Relaxed structures: Fm-3m Au(100) on P6/mmm LaZn5(10-10)

8 cells of Au(100) on 3 of LaZn5(10-10), with [001] along [0001]; the film is strained by +1.7% and −1.3% in the plane and −0.3% along its normal. The learned potential PET-MAD placed the film on the substrate, for up to three pairs of terminations. DFT then relaxed up to 6 Å on each side of the interface, with the rest of the substrate held and the rest of the film rigid, and the same atoms of each slab alone.

The interface (Au48La9Zn45), relaxed in r2SCAN+rVV10:
102
Lattice="4.1829 0 0 0 16.2294 0 0 0 38.4" pbc="T T F"
Zn 4.174 5.402 6.809
Zn 4.174 10.812 6.809
Zn 4.174 16.221 6.809
Zn 2.084 1.282 7.577
Zn 2.086 4.118 7.582
Zn 2.084 6.692 7.577
Zn 2.086 9.528 7.582
Zn 2.084 12.102 7.577
Zn 2.086 14.937 7.582
Zn 4.177 2.699 7.912
Zn 4.177 8.109 7.912
Zn 4.177 13.518 7.912
La 0.002 -0.002 9.791
Zn 2.09 2.702 9.755
La 0.002 5.408 9.791
Zn 2.09 8.112 9.755
La 0.002 10.818 9.791
Zn 2.09 13.522 9.755
Zn 4.182 2.702 11.324
Zn 4.182 8.112 11.324
Zn 4.182 13.522 11.324
Zn 2.091 1.353 12.065
Zn 2.091 4.057 12.065
Zn 2.091 6.762 12.065
Zn 2.091 9.467 12.065
Zn 2.091 12.172 12.065
Zn 2.091 14.877 12.065
Zn 0 0 12.846
Zn 0 5.41 12.846
Zn 0 10.82 12.846
Zn 2.095 0.002 14.373
La 0.002 2.732 14.405
Zn 2.088 5.416 14.43
La 4.174 8.115 14.392
Zn 2.088 10.816 14.429
La 0.002 13.5 14.403
Zn 0.006 0.001 15.855
Zn 4.176 5.412 16.079
Zn 4.175 10.821 16.076
Zn 2.099 1.352 16.742
Zn 2.075 6.722 16.73
Zn 2.075 9.513 16.728
Zn 2.099 14.884 16.742
Zn 2.092 4.06 16.823
Zn 2.092 12.175 16.819
Zn 0.005 2.715 17.473
Zn 4.149 8.119 17.466
Zn 0.005 13.525 17.469
Zn 2.039 8.119 18.839
La 0.021 0.004 18.913
Zn 2.113 2.529 19.225
Zn 2.113 13.708 19.219
La 0.015 5.174 19.314
La 0.015 11.068 19.31
Au 4.11 8.123 20.246
Au 0.083 2.112 21.105
Au 2.008 6.661 21.143
Au 2.008 9.587 21.14
Au 0.088 14.136 21.111
Au 2.155 0.01 21.246
Au 2.193 3.991 21.426
Au 2.199 12.256 21.422
Au 0.187 8.122 23.18
Au 0.126 0.008 23.294
Au 2.244 1.98 23.383
Au 0.168 4.044 23.439
Au 0.17 12.198 23.438
Au 2.245 14.264 23.382
Au 2.328 6 23.657
Au 2.33 10.242 23.655
Au 2.27 0.007 25.456
Au 0.182 1.978 25.452
Au 2.278 3.969 25.53
Au 0.215 6.121 25.522
Au 2.299 8.122 25.465
Au 0.216 10.123 25.522
Au 2.279 12.274 25.528
Au 0.183 14.264 25.451
Au 0.196 0.006 27.547
Au 2.288 2.035 27.547
Au 0.196 4.064 27.547
Au 2.288 6.092 27.547
Au 0.196 8.121 27.547
Au 2.288 10.149 27.547
Au 0.196 12.178 27.547
Au 2.288 14.207 27.547
Au 2.283 0 29.607
Au 0.191 2.029 29.607
Au 2.283 4.057 29.607
Au 0.191 6.086 29.607
Au 2.283 8.115 29.607
Au 0.191 10.143 29.607
Au 2.283 12.172 29.607
Au 0.191 14.201 29.607
Au 0.192 0 31.637
Au 2.283 2.028 31.637
Au 0.192 4.057 31.637
Au 2.283 6.086 31.637
Au 0.192 8.114 31.637
Au 2.283 10.143 31.637
Au 0.192 12.172 31.637
Au 2.283 14.201 31.637

The strained slab of Fm-3m Au(100) alone (Au48), relaxed in r2SCAN+rVV10:
48
Lattice="4.1829 0 0 0 16.2294 0 0 0 24" pbc="T T F"
Au 2.289 0.004 6.917
Au 0.198 2.036 6.918
Au 2.29 4.064 6.918
Au 0.198 6.091 6.919
Au 2.29 8.119 6.92
Au 0.199 10.149 6.92
Au 2.289 12.176 6.918
Au 0.198 14.203 6.918
Au 0.195 0.005 8.926
Au 2.287 2.034 8.927
Au 0.195 4.063 8.93
Au 2.287 6.091 8.931
Au 0.196 8.12 8.929
Au 2.287 10.15 8.929
Au 0.196 12.178 8.931
Au 2.287 14.206 8.928
Au 2.284 0.007 10.968
Au 0.192 2.033 10.968
Au 2.284 4.062 10.969
Au 0.192 6.092 10.969
Au 2.284 8.121 10.969
Au 0.193 10.149 10.969
Au 2.284 12.179 10.969
Au 0.192 14.209 10.969
Au 0.19 0.006 13.029
Au 2.282 2.035 13.029
Au 0.19 4.064 13.029
Au 2.282 6.092 13.029
Au 0.19 8.121 13.029
Au 2.282 10.15 13.029
Au 0.19 12.178 13.029
Au 2.282 14.207 13.029
Au 2.277 0 15.089
Au 0.185 2.029 15.089
Au 2.277 4.058 15.089
Au 0.185 6.086 15.089
Au 2.277 8.115 15.089
Au 0.185 10.144 15.089
Au 2.277 12.172 15.089
Au 0.185 14.201 15.089
Au 0.186 0 17.119
Au 2.277 2.029 17.119
Au 0.186 4.057 17.119
Au 2.277 6.086 17.119
Au 0.186 8.115 17.119
Au 2.277 10.143 17.119
Au 0.186 12.172 17.119
Au 2.277 14.201 17.119

The interface (Au48La9Zn45), relaxed in r2SCAN+rVV10:
102
Lattice="4.1829 0 0 0 16.2294 0 0 0 38.4" pbc="T T F"
Zn 2.087 1.277 6.912
Zn 2.086 4.127 6.915
Zn 2.087 6.687 6.912
Zn 2.086 9.537 6.915
Zn 2.087 12.097 6.912
Zn 2.086 14.946 6.915
Zn 4.177 2.7 7.265
Zn 4.177 8.11 7.265
Zn 4.177 13.519 7.265
La 0 5.407 8.925
La 0 10.817 8.925
La 0 16.227 8.925
Zn 2.089 2.702 9.086
Zn 2.089 8.112 9.086
Zn 2.089 13.522 9.086
Zn 4.181 2.702 10.553
Zn 4.181 8.111 10.553
Zn 4.181 13.521 10.553
Zn 2.09 1.341 11.326
Zn 2.091 4.071 11.32
Zn 2.09 6.751 11.326
Zn 2.091 9.48 11.32
Zn 2.09 12.161 11.326
Zn 2.091 14.89 11.32
Zn 0 0 12.066
Zn 0 5.41 12.066
Zn 0 10.82 12.066
Zn 2.091 0 13.628
La 0 2.705 13.628
Zn 2.091 5.41 13.628
La 0 8.115 13.628
Zn 2.091 10.82 13.628
La 0 13.524 13.628
Zn 0 0 15.18
Zn 0.015 5.411 15.163
Zn 4.169 10.82 15.167
Zn 2.099 6.764 15.943
Zn 2.085 9.472 15.945
Zn 2.125 1.319 16.017
Zn 2.136 4.108 15.984
Zn 2.049 12.126 15.987
Zn 2.06 14.913 16.018
Zn 0 8.122 16.657
Zn 0.102 2.76 16.761
Zn 4.086 13.477 16.761
Zn 2.25 2.74 18.223
Zn 2.092 8.114 18.236
Zn 1.939 13.497 18.226
La 0 0.005 18.346
La 0.012 5.564 18.266
La 4.172 10.677 18.276
Zn 0.24 2.803 19.635
Zn 3.953 13.442 19.644
Au 2.204 6.62 20.395
Au 1.977 9.594 20.39
Zn 4.181 8.107 20.941
Au 1.812 12.914 20.945
Au 2.381 3.254 20.973
Au 0.976 0.909 21.208
Au 3.143 15.312 21.194
Au 0.231 5.058 21.301
Au 3.953 11.135 21.32
Au 3.049 1.077 23.224
Au 0.985 7.103 23.168
Au 3.183 9.097 23.172
Au 1.101 15.142 23.222
Au 0.846 3.053 23.331
Au 3.319 13.166 23.322
Au 2.837 5.045 23.457
Au 1.345 11.171 23.469
Au 1.021 0.979 25.315
Au 3.102 7.137 25.311
Au 1.073 9.074 25.31
Au 3.148 15.238 25.31
Au 3.063 2.989 25.382
Au 0.918 5.095 25.408
Au 3.263 11.122 25.41
Au 1.108 13.232 25.38
Au 3.133 1.007 27.413
Au 1.041 3.036 27.413
Au 3.133 5.065 27.413
Au 1.041 7.093 27.413
Au 3.133 9.122 27.413
Au 1.041 11.151 27.413
Au 3.133 13.179 27.413
Au 1.041 15.208 27.413
Au 1.036 1.001 29.472
Au 3.128 3.03 29.472
Au 1.036 5.059 29.472
Au 3.128 7.087 29.472
Au 1.036 9.116 29.472
Au 3.128 11.145 29.472
Au 1.036 13.173 29.472
Au 3.128 15.202 29.472
Au 3.128 1.001 31.503
Au 1.037 3.03 31.503
Au 3.128 5.058 31.503
Au 1.037 7.087 31.503
Au 3.128 9.116 31.503
Au 1.037 11.144 31.503
Au 3.128 13.173 31.503
Au 1.037 15.202 31.503

The interface (Au48La9Zn45), relaxed in r2SCAN+rVV10:
102
Lattice="4.1829 0 0 0 16.2294 0 0 0 38.4" pbc="T T F"
La 4.181 2.705 7.122
La 4.181 8.115 7.122
La 4.181 13.525 7.122
Zn 2.088 0.001 7.212
Zn 2.088 5.41 7.212
Zn 2.088 10.82 7.212
Zn 4.179 0.002 8.661
Zn 4.179 5.412 8.661
Zn 4.179 10.821 8.661
Zn 2.088 1.387 9.434
Zn 2.088 4.02 9.431
Zn 2.088 6.797 9.434
Zn 2.088 9.43 9.431
Zn 2.088 12.207 9.434
Zn 2.088 14.84 9.431
Zn 4.18 2.704 10.219
Zn 4.18 8.114 10.219
Zn 4.18 13.523 10.219
La 0.002 0 11.75
La 0.002 5.41 11.75
La 0.002 10.82 11.75
Zn 2.089 2.702 11.757
Zn 2.089 8.112 11.757
Zn 2.089 13.521 11.757
Zn 0 2.705 13.275
Zn 0 8.115 13.275
Zn 0 13.524 13.275
Zn 2.091 1.353 14.056
Zn 2.091 4.057 14.056
Zn 2.091 6.762 14.056
Zn 2.091 9.467 14.056
Zn 2.091 12.172 14.056
Zn 2.091 14.877 14.056
Zn 0.001 5.337 14.837
Zn 0.001 10.896 14.832
Zn 4.18 0.002 14.853
Zn 2.094 5.478 16.297
La 4.178 8.123 16.262
Zn 2.093 10.746 16.302
La 0.003 2.588 16.508
La 0.002 13.638 16.495
Zn 2.081 0 16.712
Zn 0.006 5.55 17.887
Zn 0.006 10.679 17.926
Zn 2.1 4.118 18.372
Zn 2.1 12.113 18.369
Zn 2.094 6.826 18.633
Zn 2.094 9.406 18.649
Zn 4.162 16.217 18.776
Zn 2.079 1.651 18.916
Zn 2.061 14.579 18.907
Zn 0.004 8.104 19.388
Zn 0.006 3.779 19.599
Zn 0.006 12.522 19.573
Au 0.188 1.788 21.011
Au 0.006 6.039 21.012
Au 0.011 10.218 20.954
Au 2.295 16.221 20.967
Au 2.118 4.051 21.12
Au 2.096 8.118 21.066
Au 2.124 12.197 21.11
Au 0.19 14.434 21.083
Au 2.199 2.01 23.124
Au 0.055 4.03 23.119
Au 2.129 6.107 23.145
Au 0.031 8.134 23.078
Au 2.134 10.142 23.125
Au 0.059 12.199 23.116
Au 2.207 14.23 23.148
Au 0.108 0.019 23.241
Au 2.176 0.012 25.224
Au 0.081 2.066 25.2
Au 2.158 4.079 25.177
Au 0.06 6.101 25.179
Au 2.15 8.128 25.176
Au 0.063 10.148 25.178
Au 2.16 12.163 25.178
Au 0.084 14.183 25.2
Au 0.071 0.009 27.238
Au 2.163 2.038 27.238
Au 0.071 4.067 27.238
Au 2.163 6.095 27.238
Au 0.071 8.124 27.238
Au 2.163 10.153 27.238
Au 0.071 12.181 27.238
Au 2.163 14.21 27.238
Au 2.157 0.003 29.298
Au 0.066 2.032 29.298
Au 2.157 4.061 29.298
Au 0.066 6.089 29.298
Au 2.157 8.118 29.298
Au 0.066 10.147 29.298
Au 2.157 12.175 29.298
Au 0.066 14.204 29.298
Au 0.067 0.003 31.328
Au 2.158 2.032 31.328
Au 0.067 4.06 31.328
Au 2.158 6.089 31.328
Au 0.067 8.118 31.328
Au 2.158 10.146 31.328
Au 0.067 12.175 31.328
Au 2.158 14.204 31.328
